Relaxed crystal structures

CdIn4As4Te (I-4), relaxed in r2SCAN+rVV10:
{"group": "I-4", "cell": {"a": 9.76, "c": 6.179}, "sites": [["Cd", "2a", 0, 0, 0], ["Te", "2d", 0, 0.5, 0.75], ["In", "8g", 0.2153, 0.3934, 0.0294], ["As", "8g", 0.1026, 0.1946, 0.2499]]}

CdGeAs2 (P-4m2), relaxed in r2SCAN+rVV10:
{"group": "P-4m2", "cell": {"a": 4.047, "c": 6.117}, "sites": [["Cd", "1a", 0, 0, 0], ["Ge", "1c", 0.5, 0.5, 0.5], ["As", "2g", 0, 0.5, 0.2673]]}
